Relaxed structures: amorphous SiO2/HfO2 with an oxide layer of 50% B and 50% Sn

Each slab has the added oxide between SiO2 below and HfO2 above. Learned potentials melted, quenched and relaxed it. DFT then relaxed only its middle, for up to 12 steps.

A slab (B4Hf24O110Si24Sn4), relaxed in r2SCAN:
166
Lattice="10.5 0 0 0 10.5 0 0 0 29" pbc="T T F"
O 1.002 2.716 5.304
O 2.278 7.878 5.326
O 2.104 0.169 5.367
O 9.487 4.816 5.422
O 1.642 5.239 5.433
O 3.65 2.209 5.57
O 10.461 9.365 5.629
Si 0.465 4.179 5.847
Si 2.14 1.703 5.919
Si 1.547 9.244 5.908
O 4.192 6.049 6.012
Si 2.596 6.413 6.031
O 9.032 7.354 6.012
O 7.857 9.764 5.975
O 6.905 5.936 6.07
O 5.622 3.816 6.168
O 6.033 1.217 6.341
Si 8.516 5.862 6.283
Si 9.152 8.893 6.441
Si 4.952 2.414 6.517
Si 5.515 5.344 6.684
Si 6.982 0.121 7.043
O 10.432 0.914 7.24
O 0.287 3.91 7.437
O 1.738 9.137 7.512
O 2.01 1.713 7.555
O 2.138 6.531 7.586
O 8.753 5.523 7.847
O 6.092 9.52 7.873
O 8.085 0.843 8.027
O 4.447 2.524 8.068
O 9.304 9.105 8.076
Si 9.561 0.238 8.337
O 5.449 5.414 8.32
O 3.814 0.083 8.435
Si 2.284 7.912 8.408
Si 9.769 4.477 8.537
Si 3.244 1.565 8.597
O 3.886 8.082 8.657
Si 4.805 9.402 8.844
O 8.821 3.244 8.961
O 0.028 5.091 9.83
Si 6.095 5.332 9.806
O 1.479 7.823 9.796
O 9.952 0.48 9.936
O 7.233 6.477 10.02
O 2.717 1.923 10.078
Si 7.909 2.884 10.23
O 6.66 3.858 10.194
O 5.067 9.549 10.436
O 7.531 1.288 10.549
O 2.665 5.122 10.486
O 9.547 7.556 10.809
Si 1.134 4.977 10.974
Si 9.083 1.137 11.138
O 5.082 5.527 11.052
Si 7.997 7.39 11.107
Si 0.59 7.757 11.109
O 7.512 8.938 11.078
O 9.072 2.779 11.422
Si 2.394 2.454 11.553
Si 6.048 9.278 11.649
O 1.142 3.509 11.688
Si 3.749 4.934 11.711
O 0.952 6.351 11.94
O 0.989 9.066 11.983
O 3.697 3.303 12.075
O 1.933 1.098 12.402
O 9.703 0.456 12.476
O 7.659 6.794 12.62
O 5.609 7.986 12.55
O 6.09 0.028 12.674
Si 0.736 10.493 12.705
O 3.344 5.765 13.019
B 6.472 7.152 13.224
B 5.674 10.463 13.956
Hf 2.131 6.95 14.095
O 3.282 8.707 14.055
O 4.741 0.932 14.332
O 0.92 10.332 14.323
O 0.358 7.685 14.36
O 6.113 6.749 14.493
Sn 2.872 0.035 14.809
O 6.064 9.513 14.854
O 1.322 5.244 15.306
O 2.742 1.933 15.49
O 6.988 3.64 15.521
O 9.066 0.322 15.605
O 9.802 3.946 15.564
O 4.359 4.237 15.634
Hf 10.104 8.989 15.606
Hf 5.211 2.467 15.714
O 3.169 6.964 15.885
Hf 4.864 8.063 15.89
O 8.294 8.156 15.938
B 0.136 4.926 16.011
Sn 7.201 5.626 16.007
Hf 8.694 2.328 16.124
O 6.837 1.311 16.209
O 3.64 9.758 16.427
B 1.877 2.17 16.557
Hf 2.985 5.099 16.615
Sn 7.423 9.916 16.552
O 0.97 1.29 16.992
O 5.654 6.447 17.04
O 10.415 5.591 17.201
O 0.529 8.798 17.24
O 2.009 3.347 17.305
O 4.648 1.976 17.528
O 5.721 9.082 17.492
O 9.189 2.243 17.923
O 7.721 4.95 17.902
O 8.125 9.792 18.39
Hf 3.951 10.467 18.368
O 3.689 5.042 18.466
Hf 0.416 2.06 18.921
Sn 3.793 3.107 18.963
Hf 9.456 5.63 18.969
O 2.724 9.133 18.973
O 2.655 1.512 19.126
Hf 6.056 5.706 19.123
Hf 0.821 8.977 19.197
O 7.747 6.96 19.346
Hf 6.756 8.814 19.407
O 0.063 0.277 19.695
O 10.339 3.912 19.669
O 10.469 7.223 19.689
O 5.229 7.375 19.726
O 5.348 10.458 19.71
O 5.441 3.809 19.764
O 1.289 2.041 21.41
O 6.536 2.037 21.398
O 1.292 5.539 21.417
O 6.539 5.544 21.401
O 1.289 9.034 21.41
O 6.537 9.036 21.405
O 4.009 2.03 21.599
O 9.264 2.039 21.6
O 4.014 5.532 21.607
O 9.265 5.536 21.604
O 4.012 9.03 21.605
O 9.264 9.037 21.598
Hf 5.126 0.282 21.888
Hf 10.38 0.287 21.89
Hf 5.125 3.781 21.882
Hf 10.382 3.788 21.899
Hf 5.131 7.282 21.893
Hf 10.383 7.287 21.895
Hf 2.545 2.029 22.995
Hf 7.792 2.036 22.984
Hf 2.548 5.529 23
Hf 7.792 5.536 22.987
Hf 2.545 9.028 22.996
Hf 7.795 9.037 22.987
O 6.5 3.789 23.35
O 1.253 0.286 23.362
O 3.696 0.279 23.42
O 6.501 0.292 23.356
O 8.942 0.287 23.413
O 1.253 3.781 23.374
O 3.696 3.776 23.418
O 8.94 3.785 23.42
O 1.253 7.288 23.372
O 3.696 7.278 23.423
O 6.502 7.287 23.366
O 8.942 7.288 23.414

A slab (B4Hf24O110Si24Sn4), relaxed in r2SCAN:
166
Lattice="10.5 0 0 0 10.5 0 0 0 29" pbc="T T F"
O 3.56 4.599 5.188
O 1.228 3.155 5.39
O 6.222 5.467 5.442
O 5.62 2.829 5.514
O 1.014 5.761 5.54
O 0.452 0.403 5.785
Si 5.069 4.354 5.834
Si 2.032 4.522 5.839
O 6.392 0.08 5.898
O 8.871 6.285 5.855
O 6.923 8.059 5.963
O 0.21 8.219 6.045
Si 7.275 6.494 6.197
Si 10.4 6.647 6.342
Si 0.953 1.858 6.351
Si 6.131 1.59 6.466
Si 10.399 9.663 6.718
Si 7.186 9.444 6.777
O 8.786 9.761 6.888
O 2.431 1.623 6.961
O 7.603 1.926 7.025
O 10.278 2.245 7.405
O 4.848 4.446 7.441
O 2.263 4.556 7.451
O 5.017 1.381 7.619
O 8.531 4.134 7.781
O 7.056 6.276 7.788
Si 8.781 2.547 7.913
O 0.083 6.417 7.952
Si 3.51 1.493 8.153
O 0.661 9.747 8.163
O 6.623 9.384 8.313
Si 3.548 4.322 8.41
Si 7.683 5.137 8.719
O 3.064 0.186 8.962
O 3.448 2.837 9.057
O 8.595 1.995 9.396
Si 10.412 5.837 9.439
O 6.552 4.28 9.478
O 3.504 5.477 9.528
Si 1.54 10.287 9.453
O 8.792 5.894 9.685
Si 6.553 9.291 9.921
O 0.817 1.091 10.135
O 0.217 4.353 10.089
O 1.132 6.647 10.185
O 5.007 8.989 10.317
O 6.934 0.253 10.523
O 7.417 8.078 10.619
Si 2.569 6.061 10.713
O 1.658 9.236 10.695
Si 7.92 1.503 10.772
Si 6.371 4.082 11.079
O 7.269 2.793 11.501
O 4.854 3.712 11.485
O 3.382 7.21 11.465
Si 0.205 1.33 11.634
O 6.901 5.495 11.624
O 9.128 1 11.7
Si 0.624 4.354 11.692
Si 4.512 8.341 11.702
O 2.181 4.864 11.766
Si 7.117 7.067 11.906
O 0.462 2.831 12.163
Si 1.117 9.17 12.248
O 10.416 8.101 12.291
O 5.731 7.644 12.487
O 0.826 0.221 12.633
O 10.251 5.413 12.58
O 3.965 9.474 12.717
O 8.252 7.114 13.035
Si 9.834 6.88 13.193
Sn 4.422 3.289 13.34
O 1.962 8.655 13.546
B 3.261 8.959 13.796
O 5.543 1.8 13.944
O 5.314 4.936 13.92
O 2.69 2.812 14.049
O 10.254 6.942 14.761
B 5.316 5.748 14.983
O 3.825 8.663 14.97
O 6.131 6.807 15.157
O 0.232 2.368 15.371
Hf 5.581 1.49 15.849
Sn 2.145 2.283 15.892
O 4.321 5.636 16.017
O 3.602 0.846 16.187
Sn 9.03 2.687 16.22
O 4.9 3.363 16.195
O 7.562 1.407 16.28
Hf 5.075 8.05 16.334
B 3.946 4.336 16.364
O 8.21 4.444 16.44
Sn 0.1 7.766 16.48
O 2.671 4.026 16.736
O 0.533 9.656 16.667
O 5.852 9.896 16.746
O 1.455 7.018 17.655
O 9.018 7.199 17.678
O 6.147 6.975 17.843
O 1.907 1.632 17.931
O 9.6 2.014 18.008
Hf 7.663 5.601 17.971
O 3.861 8.369 17.955
O 5.499 1.574 18.089
Hf 3.821 0.082 18.153
O 8.914 9.9 18.324
Hf 0.349 0.1 18.461
Hf 7.034 0.071 18.52
O 9.379 4.869 18.92
O 7.124 3.902 19.083
O 2.247 9.868 19.071
Hf 2.141 7.846 19.31
O 5.257 9.843 19.338
O 3.861 3.909 19.428
Hf 2.264 2.761 19.619
Hf 5.489 2.852 19.627
B 0.042 5.187 19.554
Hf 5.569 7.846 19.598
Hf 8.98 8.119 19.575
Hf 9.095 2.897 19.672
O 0.282 8.909 19.686
O 0.681 4.027 19.866
O 7.304 9.085 19.925
O 3.786 1.401 20.036
O 7.445 1.498 19.996
O 0.34 6.421 20.031
O 7.429 6.567 20.002
O 0.285 1.453 20.119
O 3.834 6.882 20.103
O 2.111 2.57 21.724
O 5.613 2.574 21.721
O 9.105 2.576 21.726
O 2.127 7.819 21.718
O 5.62 7.823 21.718
O 9.113 7.824 21.724
O 2.115 0.044 21.913
O 5.62 0.047 21.912
O 9.117 0.046 21.916
O 2.119 5.292 21.917
O 5.619 5.294 21.92
O 9.119 5.298 21.927
Hf 0.366 1.16 22.207
Hf 3.867 1.161 22.202
Hf 7.367 1.165 22.205
Hf 0.371 6.407 22.207
Hf 3.871 6.41 22.204
Hf 7.367 6.413 22.209
Hf 2.117 3.824 23.31
Hf 5.616 3.824 23.31
Hf 9.114 3.825 23.314
Hf 2.121 9.072 23.302
Hf 5.62 9.075 23.302
Hf 9.118 9.077 23.307
O 0.361 2.528 23.68
O 3.866 2.53 23.677
O 7.36 2.532 23.682
O 0.371 4.97 23.739
O 3.865 4.973 23.735
O 7.366 4.975 23.739
O 0.376 7.778 23.674
O 3.874 7.781 23.675
O 7.364 7.783 23.682
O 0.369 10.219 23.733
O 3.868 10.223 23.727
O 7.37 10.226 23.73

A slab (B4Hf24O110Si24Sn4), relaxed in r2SCAN:
166
Lattice="10.5 0 0 0 10.5 0 0 0 29" pbc="T T F"
O 8.038 7.598 5.258
O 1.297 8.131 5.343
O 9.515 9.741 5.281
O 1.598 0.231 5.508
O 1.614 5.299 5.461
O 8.597 4.931 5.643
O 6.602 9.758 5.737
O 2.584 2.646 5.757
Si 0.568 9.525 5.841
Si 8.099 9.102 5.888
O 4.185 0.449 6.219
Si 8.619 6.443 6.222
Si 1.216 6.733 6.184
Si 2.69 1.112 6.34
O 0.085 3.268 6.255
Si 1.607 3.85 6.265
O 10.165 6.702 6.623
Si 9.147 3.828 6.719
O 7.977 2.748 6.885
Si 5.559 10.349 6.877
O 2.138 6.81 7.519
O 8.351 9.051 7.5
O 0.426 9.484 7.467
O 6.371 1.012 7.624
O 7.773 6.522 7.595
O 2.039 4.202 7.784
O 2.243 1.185 7.91
O 9.152 0.88 8.085
Si 7.746 1.691 8.081
O 5.19 9.317 8.108
O 9.245 4.48 8.227
Si 9.56 9.828 8.255
Si 2.451 5.575 8.532
Si 8.066 5.465 8.775
O 4.051 5.562 8.777
O 6.657 4.666 8.854
Si 2.614 1.318 9.514
Si 4.853 9.676 9.611
O 4.013 0.542 9.692
O 7.355 1.999 9.66
Si 5.39 5.274 9.703
O 9.593 9.307 9.757
O 1.629 5.906 9.884
O 8.605 6.131 10.127
O 2.882 2.797 10.175
O 6.302 10.007 10.242
O 4.086 8.465 10.343
O 6.11 6.606 10.39
O 1.501 0.599 10.455
Si 6.935 0.9 10.785
O 4.996 4.196 10.87
Si 7.552 6.769 11.186
Si 9.087 9.509 11.278
Si 3.602 3.557 11.448
O 8.285 0.397 11.476
Si 1.735 6.022 11.498
O 8.162 8.212 11.643
Si 0.788 0.744 11.927
O 5.856 1.354 11.925
O 0.058 2.211 11.883
O 2.742 4.844 11.94
Si 3.785 8.266 11.925
O 2.342 7.476 11.98
O 10.414 9.872 12.132
O 0.311 5.583 12.184
O 7.556 5.813 12.474
O 3.997 9.815 12.513
O 4.911 7.317 12.627
O 3.654 2.692 12.799
Si 5.252 0.255 12.976
Sn 0.068 3.817 13.007
O 1.753 0.736 13.23
O 6.424 9.778 13.389
O 8.79 3.556 13.876
Sn 7.184 4.866 14.071
Si 5.106 7.168 14.244
O 4.835 1.09 14.368
Hf 2.616 1.948 14.415
O 1.334 3.365 14.409
B 7.061 9.06 14.369
O 5.405 5.57 14.668
O 6.523 7.845 14.724
O 6.543 2.819 14.799
O 3.787 7.852 14.811
O 8.176 9.599 14.866
B 5.418 2.111 15.122
O 0.84 6.308 15.279
O 8.08 5.151 15.785
O 0.677 9.319 15.817
Sn 8.376 2.967 15.989
Hf 2.35 7.325 16.133
O 1.816 0.957 16.16
O 4.583 2.464 16.192
O 9.422 1.254 16.262
B 1.673 10.083 16.396
Sn 9.274 9.596 16.467
Hf 9.987 5.936 16.672
O 9.994 3.754 16.842
O 3.701 6.069 16.814
O 8.981 7.661 17.005
O 2.618 9.386 17.119
O 5.795 0.666 17.187
B 4.765 1.535 17.318
Hf 5.367 5.174 17.272
Hf 0.45 2.061 17.642
O 7.153 3.367 17.553
O 1.141 6.872 17.676
O 1.882 3.351 17.757
O 6.455 6.592 17.928
O 8.237 10.131 18.167
O 0.497 0.003 18.327
O 3.943 1.575 18.387
O 4.649 4.241 18.794
O 9.591 5.733 18.791
Hf 6.237 10.307 19.018
O 9.574 2.073 19.18
Hf 7.921 6.897 19.235
O 4.503 9.52 19.198
Hf 2.705 10.207 19.192
Hf 7.936 3.206 19.4
Hf 2.966 3.394 19.358
Hf 0.732 6.777 19.537
O 9.669 8.234 19.706
Hf 9.555 10.177 19.675
O 1.931 1.551 19.9
O 6.88 1.552 19.907
O 1.76 8.572 19.93
O 7.031 8.642 19.923
O 1.759 5.054 19.95
O 7.288 5.052 19.953
O 3.109 3.31 21.56
O 8.361 3.31 21.564
O 3.111 6.81 21.557
O 8.363 6.809 21.563
O 3.111 10.311 21.558
O 8.362 10.31 21.562
O 0.581 3.311 21.755
O 5.831 3.308 21.754
O 0.582 6.811 21.754
O 5.835 6.809 21.754
O 0.583 10.31 21.751
O 5.833 10.31 21.755
Hf 1.697 1.562 22.042
Hf 6.949 1.56 22.047
Hf 1.697 5.062 22.041
Hf 6.948 5.058 22.045
Hf 1.698 8.56 22.039
Hf 6.949 8.56 22.044
Hf 4.36 3.308 23.145
Hf 9.611 3.309 23.148
Hf 4.362 6.809 23.142
Hf 9.612 6.81 23.147
Hf 4.361 10.309 23.144
Hf 9.614 10.309 23.145
O 3.066 1.562 23.517
O 8.318 1.562 23.522
O 3.065 5.065 23.515
O 8.316 5.061 23.521
O 3.067 8.563 23.514
O 8.317 8.563 23.52
O 0.259 1.558 23.568
O 5.508 1.559 23.572
O 0.259 5.061 23.569
O 5.506 5.058 23.567
O 0.26 8.56 23.567
O 5.508 8.558 23.567

A slab (B4Hf24O110Si24Sn4), relaxed in r2SCAN:
166
Lattice="10.5 0 0 0 10.5 0 0 0 29" pbc="T T F"
O 3.55 8.438 5.248
O 6.117 7.909 5.309
O 0.806 8.001 5.442
O 8.722 7.001 5.48
O 2.307 5.9 5.689
O 5.354 0.035 5.907
Si 2.321 7.546 5.87
Si 4.986 8.916 5.934
O 6.654 5.325 5.95
Si 7.18 6.887 6.04
O 6.625 2.439 6.311
Si 10.06 7.42 6.346
Si 6.469 0.862 6.832
O 7.717 10.283 6.776
O 0.992 3.598 6.883
Si 6.401 3.985 6.893
Si 1.484 5.181 6.937
O 0.138 6.085 7.107
O 9.618 8.591 7.398
O 4.889 4.062 7.462
O 7.299 7.582 7.526
O 2.421 7.739 7.485
O 4.834 8.659 7.541
Si 8.091 9.01 7.763
O 7.447 4.266 8.092
Si 1.266 2.675 8.218
O 2.571 5.163 8.163
O 0.709 1.144 8.33
Si 3.432 8.661 8.335
O 2.777 10.134 8.328
O 2.889 2.609 8.409
O 6.251 1.048 8.456
Si 3.678 4.028 8.529
Si 1.543 0.104 9.243
O 7.564 9.515 9.271
O 0.9 3.468 9.57
Si 7.674 4.443 9.665
O 0.527 9.446 9.72
Si 6.49 0.148 9.832
O 3.444 7.934 9.786
O 4.259 4.448 9.947
O 7.496 5.993 10.088
O 9.098 4.011 10.199
O 4.941 10.321 10.342
O 6.626 3.461 10.372
O 2.354 0.788 10.472
Si 10.44 3.455 10.848
O 9.49 7.528 10.916
Si 5.194 3.732 11.033
Si 3.858 0.81 11.092
O 4.612 2.232 11.149
Si 0.149 8.644 11.087
O 7.115 0.734 11.268
Si 2.983 7.461 11.278
O 10.231 1.955 11.41
Si 8.164 6.725 11.389
O 3.018 5.873 11.621
O 1.497 7.95 11.599
O 6.994 7.716 11.925
O 0.458 4.394 12.065
O 10.234 9.707 12.202
O 5.427 4.721 12.307
O 4.124 8.066 12.273
Sn 5.451 6.678 12.545
O 3.433 0.531 12.642
O 8.36 5.629 12.568
Si 7.088 1.298 12.804
O 7.762 2.753 12.882
Hf 10.113 0.921 13.045
O 3.245 3.216 13.114
Sn 2.097 4.844 13.06
Si 2.994 1.717 13.649
O 8.121 0.268 13.694
O 5.761 1.258 13.692
O 1.352 1.63 13.887
Sn 8.493 4.283 13.977
O 2.195 6.448 14.188
O 9.815 2.737 14.313
O 5.747 6.757 14.472
B 0.649 2.688 14.831
O 1.373 3.925 14.826
O 10.184 10.204 14.983
O 3.661 1.365 15.087
O 9.503 5.612 15.082
Si 8.56 10.119 15.207
Si 5.268 1.196 15.252
O 6.956 4.79 15.406
B 6.207 5.957 15.436
B 1.992 6.628 15.519
O 8.025 8.582 15.566
O 1.137 7.645 15.961
O 5.825 10.32 15.951
O 0.762 2.182 16.167
O 5.918 2.266 16.256
Hf 9.611 7.118 16.279
O 8.436 0.697 16.392
O 2.543 5.827 16.488
O 5.952 6.451 16.738
Hf 1.8 3.999 16.851
Sn 6.188 8.545 16.901
Hf 0.35 0.351 16.958
O 3.256 2.985 17.421
O 9.972 9.001 17.468
O 8.279 6.38 17.638
Hf 6.833 1.192 17.73
O 8.019 2.978 17.743
O 1.985 9.947 17.731
Hf 6.942 4.7 17.814
O 0.255 6.268 17.908
O 4.588 8.786 17.956
O 7.264 9.693 18.123
Hf 1.337 8.019 18.236
O 0.544 3.423 18.372
O 10.112 0.934 18.701
O 5.05 1.07 18.797
O 5.445 4.034 18.793
Hf 3.601 9.986 19.213
Hf 3.943 2.778 19.255
Hf 8.945 9.631 19.325
Hf 9.233 2.792 19.358
B 1.003 4.186 19.45
Hf 9.322 6.395 19.451
O 7.967 4.675 19.63
O 7.863 1.186 19.712
O 2.328 4.339 19.676
O 10.459 8.158 19.698
O 2.602 8.263 19.728
O 2.655 1.194 19.808
O 7.935 7.951 19.839
O 10.445 4.644 20.15
O 3.78 2.867 21.444
O 9.03 2.865 21.442
O 3.781 6.356 21.443
O 9.03 6.362 21.442
O 3.784 9.857 21.438
O 9.036 9.859 21.442
O 1.251 2.86 21.633
O 6.501 2.862 21.637
O 1.252 6.359 21.634
O 6.502 6.359 21.639
O 1.256 9.86 21.641
O 6.507 9.858 21.631
Hf 2.367 1.111 21.923
Hf 7.619 1.112 21.919
Hf 2.371 4.611 21.925
Hf 7.62 4.611 21.925
Hf 2.371 8.109 21.921
Hf 7.622 8.109 21.924
Hf 5.033 2.86 23.029
Hf 10.282 2.86 23.027
Hf 5.033 6.358 23.03
Hf 10.284 6.359 23.028
Hf 5.036 9.857 23.022
Hf 10.283 9.859 23.03
O 3.736 1.112 23.394
O 6.178 1.107 23.444
O 8.984 1.114 23.395
O 3.737 4.617 23.403
O 8.988 4.617 23.4
O 3.74 8.11 23.393
O 8.99 8.112 23.4
O 0.927 1.111 23.452
O 0.931 4.607 23.451
O 6.181 4.606 23.454
O 0.932 8.107 23.45
O 6.183 8.111 23.451

A slab (B4Hf24O110Si24Sn4), relaxed in r2SCAN:
166
Lattice="10.5 0 0 0 10.5 0 0 0 29" pbc="T T F"
O 10.174 3.996 5.228
O 0.719 6.55 5.295
O 10.313 9.225 5.388
O 7.575 3.194 5.529
O 9.475 1.37 5.619
O 2.319 4.42 5.606
O 6.128 1.006 5.705
Si 9.132 2.937 5.936
O 4.923 3.544 5.88
Si 0.816 5 5.86
Si 0.765 8.012 5.999
O 4.152 6.164 6.148
O 2.261 8.677 6.059
Si 6.217 2.586 6.207
Si 10.264 0.127 6.272
O 5.412 8.695 6.282
Si 3.755 4.588 6.379
O 3.888 0.28 6.459
O 1.303 0.606 6.488
Si 5.433 10.312 6.6
Si 2.505 10.096 6.861
Si 4.936 7.294 7.025
O 9.269 3.171 7.54
O 0.504 5.069 7.458
O 6.242 6.45 7.472
O 0.287 7.834 7.543
O 9.679 10.195 7.735
O 6.409 2.52 7.832
O 3.454 4.271 7.943
O 8.171 8.088 7.893
O 6.099 10.469 8.083
Si 9.75 4.507 8.325
O 4.032 7.667 8.329
Si 9.619 8.668 8.293
O 8.523 5.543 8.451
Si 7.463 6.754 8.465
O 2.544 9.824 8.453
Si 6.594 1.3 8.893
Si 3.379 8.743 9.319
Si 3.241 4.038 9.536
O 1.928 3.094 9.769
O 10.074 4.032 9.806
O 9.906 8.474 9.843
O 4.539 3.14 10.004
O 7.029 6.819 10.03
O 2.293 8.046 10.243
O 4.547 9.464 10.196
O 7.1 1.315 10.33
O 10.46 1.448 10.591
Si 0.524 2.968 10.579
O 3.193 5.294 10.569
O 3.739 1.163 11.411
Si 9.824 8.537 11.472
Si 4.298 2.652 11.56
Si 7.413 6.542 11.632
Si 4.373 10.21 11.644
B 10.411 0.65 11.741
O 9.505 10.095 11.755
O 8.734 7.462 11.93
Si 2.288 8.161 11.855
Si 6.774 1.358 12.018
O 7.645 4.976 11.998
O 0.368 3.445 12.115
O 0.729 8.179 12.218
O 5.906 10.484 12.217
O 5.755 2.593 12.252
O 3.221 3.54 12.299
Si 3.057 5.239 12.296
O 3.11 9.474 12.333
O 3.28 6.994 12.376
O 6.216 7.168 12.5
O 8.153 1.831 12.642
O 0.772 0.85 12.749
O 1.508 5.398 12.8
B 0.433 4.597 12.885
Sn 8.338 3.712 13.42
O 9.908 4.851 13.717
O 4.07 5.264 13.687
Sn 4.886 7.119 13.9
O 4.504 8.92 14.404
Hf 1.001 1.335 14.648
O 9.782 2.113 15.036
O 7.339 3.373 15.027
O 1.525 10.165 15.41
O 2.396 2.586 15.469
O 2.575 7.222 15.487
O 4.167 0.641 15.795
Hf 3.444 5.072 15.769
O 5.102 6.423 15.771
O 1.449 5.237 15.927
B 1.362 6.626 15.88
Hf 3.266 9.334 15.853
O 4.721 3.457 15.981
O 8.047 0.026 16.073
Sn 8.144 1.984 16.227
Si 3.796 2.123 16.215
O 0.32 7.338 16.325
O 6.75 8.584 16.48
B 7.831 9.368 16.745
O 6.745 2.341 17.636
Sn 5.609 7.363 17.552
O 3.985 8.626 17.659
O 3.712 5.207 17.758
O 8.727 8.941 17.769
O 3.821 2.245 17.854
O 9.303 2.404 17.851
O 6.275 5.514 18.006
O 9.013 5.6 18.037
Hf 10.243 7.429 18.231
Hf 5.358 3.728 18.253
Hf 10.355 4.072 18.442
O 1.992 0.292 18.598
O 0.975 5.822 18.73
O 1.13 8.402 19.133
O 1.543 3.443 19.284
O 6.621 7.603 19.306
O 6.747 0.337 19.36
Hf 2.755 1.795 19.504
Hf 7.906 1.967 19.489
Hf 2.743 5.402 19.544
Hf 7.692 5.676 19.545
Hf 2.901 9.119 19.463
Hf 7.865 9.294 19.648
O 6.772 3.756 19.739
O 4.065 3.795 19.968
O 9.286 3.867 20.047
O 3.692 7.175 19.959
O 9.088 7.317 20.023
O 3.982 0.268 20.129
O 9.182 0.351 20.063
O 2.762 2.047 21.672
O 8.013 2.049 21.677
O 2.754 5.533 21.675
O 8.004 5.533 21.677
O 2.761 9.037 21.674
O 8.013 9.037 21.675
O 0.037 2.039 21.867
O 5.287 2.042 21.87
O 0.03 5.535 21.872
O 5.28 5.541 21.876
O 0.037 9.033 21.864
O 5.283 9.038 21.871
Hf 4.172 0.291 22.159
Hf 9.423 0.286 22.157
Hf 4.166 3.789 22.162
Hf 9.413 3.785 22.163
Hf 4.167 7.288 22.163
Hf 9.418 7.284 22.16
Hf 1.504 2.038 23.255
Hf 6.755 2.041 23.26
Hf 1.499 5.533 23.259
Hf 6.75 5.538 23.263
Hf 1.503 9.034 23.255
Hf 6.753 9.038 23.257
O 2.795 0.29 23.623
O 8.046 0.29 23.624
O 2.79 3.787 23.633
O 8.04 3.789 23.638
O 2.791 7.286 23.63
O 8.043 7.286 23.628
O 0.356 0.284 23.682
O 5.606 0.289 23.685
O 0.349 3.785 23.689
O 5.599 3.789 23.691
O 0.352 7.287 23.687
O 5.602 7.293 23.692
